Relaxed structures from a DFT study of Co on Rh's site at the coherent twin boundary on (111) in Rh (Fm-3m)

They can include metastable forms and reference structures, such as a clean host or a free molecule. Learned potentials proposed many of the starting structures, and made any amorphous part.

A guest at one site (CoRh191, net moment 3.2 μB), relaxed in r2SCAN:
192
Lattice="8.0634 -4.6554 0 0 9.3109 0 0 0 35.1183" pbc="T T T"
Rh 4.032 -2.328 -0.002
Rh 6.731 -2.348 -0.002
Co 0 0 -0.002
Rh 2.664 0 -0.002
Rh 5.376 0 -0.002
Rh 1.332 2.307 -0.002
Rh 4.032 2.328 -0.002
Rh 6.731 2.348 -0.002
Rh 0 4.655 -0.002
Rh 2.688 4.655 -0.002
Rh 5.399 4.655 -0.002
Rh 1.332 7.003 -0.002
Rh 5.378 -3.105 2.187
Rh 1.334 -0.77 2.176
Rh 4.03 -0.778 2.188
Rh 6.722 -0.776 2.188
Rh 0 1.54 2.176
Rh 2.685 1.55 2.187
Rh 5.375 1.554 2.188
Rh 1.341 3.879 2.188
Rh 4.033 3.878 2.188
Rh 6.73 3.885 2.176
Rh 0 6.211 2.187
Rh 2.689 6.21 2.188
Rh 6.721 -3.881 4.383
Rh 2.689 -1.553 4.39
Rh 5.379 -1.553 4.385
Rh 1.342 0.775 4.383
Rh 4.03 0.774 4.385
Rh 6.719 0.779 4.385
Rh 0 3.105 4.39
Rh 2.685 3.103 4.385
Rh 5.374 3.103 4.39
Rh 1.345 5.434 4.385
Rh 4.034 5.429 4.385
Rh 0 7.761 4.383
Rh 4.03 -2.327 6.57
Rh 6.719 -2.328 6.575
Rh 0 0 6.57
Rh 2.688 0.001 6.575
Rh 5.376 0 6.574
Rh 1.344 2.327 6.575
Rh 4.033 2.328 6.57
Rh 6.72 2.328 6.575
Rh 0 4.654 6.57
Rh 2.688 4.655 6.574
Rh 5.376 4.656 6.575
Rh 1.343 6.983 6.575
Rh 5.375 -3.103 8.773
Rh 1.343 -0.776 8.774
Rh 4.031 -0.776 8.775
Rh 6.72 -0.776 8.775
Rh 0 1.551 8.774
Rh 2.688 1.552 8.773
Rh 5.376 1.552 8.775
Rh 1.344 3.879 8.775
Rh 4.032 3.88 8.775
Rh 6.72 3.88 8.774
Rh 0 6.207 8.773
Rh 2.687 6.208 8.775
Rh 4.031 -2.328 10.975
Rh 6.72 -2.328 10.975
Rh 0 0 10.975
Rh 2.688 0 10.975
Rh 5.376 0 10.974
Rh 1.344 2.328 10.975
Rh 4.032 2.328 10.975
Rh 6.719 2.328 10.975
Rh 0 4.655 10.975
Rh 2.688 4.655 10.974
Rh 5.376 4.655 10.975
Rh 1.344 6.983 10.975
Rh 6.719 -3.879 13.163
Rh 2.688 -1.552 13.164
Rh 5.376 -1.552 13.163
Rh 1.344 0.776 13.163
Rh 4.032 0.776 13.163
Rh 6.719 0.776 13.163
Rh 0 3.104 13.164
Rh 2.688 3.104 13.163
Rh 5.376 3.104 13.164
Rh 1.344 5.431 13.163
Rh 4.032 5.431 13.163
Rh 0 7.759 13.163
Rh 5.376 -3.104 15.361
Rh 1.344 -0.776 15.361
Rh 4.032 -0.776 15.361
Rh 6.72 -0.776 15.361
Rh 0 1.552 15.361
Rh 2.688 1.552 15.361
Rh 5.376 1.552 15.361
Rh 1.344 3.88 15.361
Rh 4.032 3.879 15.361
Rh 6.719 3.879 15.361
Rh 0 6.207 15.361
Rh 2.688 6.207 15.361
Rh 4.032 -2.328 17.557
Rh 6.72 -2.328 17.557
Rh 0 0 17.557
Rh 2.688 0 17.557
Rh 5.376 0 17.557
Rh 1.344 2.328 17.557
Rh 4.032 2.328 17.557
Rh 6.72 2.328 17.557
Rh 0 4.655 17.557
Rh 2.688 4.655 17.557
Rh 5.376 4.655 17.557
Rh 1.344 6.983 17.557
Rh 6.719 -3.879 19.753
Rh 2.688 -1.552 19.753
Rh 5.376 -1.552 19.753
Rh 1.344 0.776 19.753
Rh 4.032 0.776 19.753
Rh 6.72 0.776 19.753
Rh 0 3.103 19.753
Rh 2.688 3.104 19.753
Rh 5.376 3.104 19.753
Rh 1.344 5.431 19.753
Rh 4.032 5.431 19.753
Rh 0 7.759 19.753
Rh 5.376 -3.104 21.95
Rh 1.344 -0.776 21.95
Rh 4.032 -0.776 21.951
Rh 6.719 -0.776 21.951
Rh 0 1.552 21.95
Rh 2.688 1.552 21.95
Rh 5.376 1.552 21.951
Rh 1.344 3.88 21.951
Rh 4.032 3.88 21.951
Rh 6.719 3.879 21.95
Rh 0 6.207 21.95
Rh 2.688 6.207 21.951
Rh 4.032 -2.328 24.139
Rh 6.719 -2.328 24.138
Rh 0 0 24.139
Rh 2.688 0 24.138
Rh 5.376 0 24.139
Rh 1.344 2.328 24.138
Rh 4.031 2.328 24.139
Rh 6.72 2.328 24.138
Rh 0 4.656 24.139
Rh 2.688 4.655 24.139
Rh 5.376 4.656 24.138
Rh 1.344 6.983 24.138
Rh 6.72 -3.88 26.34
Rh 2.688 -1.552 26.341
Rh 5.376 -1.552 26.339
Rh 1.343 0.776 26.34
Rh 4.031 0.776 26.339
Rh 6.72 0.776 26.339
Rh 0 3.104 26.341
Rh 2.687 3.103 26.339
Rh 5.375 3.103 26.341
Rh 1.344 5.432 26.339
Rh 4.032 5.431 26.339
Rh 0 7.76 26.34
Rh 4.033 -2.328 28.543
Rh 6.72 -2.328 28.539
Rh 0 0 28.543
Rh 2.688 -0.001 28.539
Rh 5.376 0 28.54
Rh 1.343 2.328 28.539
Rh 4.03 2.327 28.543
Rh 6.719 2.328 28.539
Rh 0 4.657 28.543
Rh 2.688 4.655 28.54
Rh 5.376 4.655 28.539
Rh 1.344 6.984 28.539
Rh 5.374 -3.103 30.724
Rh 1.342 -0.775 30.73
Rh 4.03 -0.774 30.729
Rh 6.719 -0.779 30.729
Rh 0 1.55 30.73
Rh 2.689 1.553 30.724
Rh 5.379 1.553 30.729
Rh 1.345 3.877 30.729
Rh 4.034 3.882 30.729
Rh 6.721 3.881 30.73
Rh 0 6.206 30.724
Rh 2.685 6.208 30.729
Rh 6.73 -3.885 32.938
Rh 2.685 -1.55 32.927
Rh 5.375 -1.554 32.926
Rh 1.334 0.77 32.938
Rh 4.03 0.778 32.926
Rh 6.722 0.776 32.926
Rh 0 3.1 32.927
Rh 2.689 3.101 32.926
Rh 5.378 3.105 32.927
Rh 1.341 5.432 32.926
Rh 4.033 5.433 32.926
Rh 0 7.771 32.938
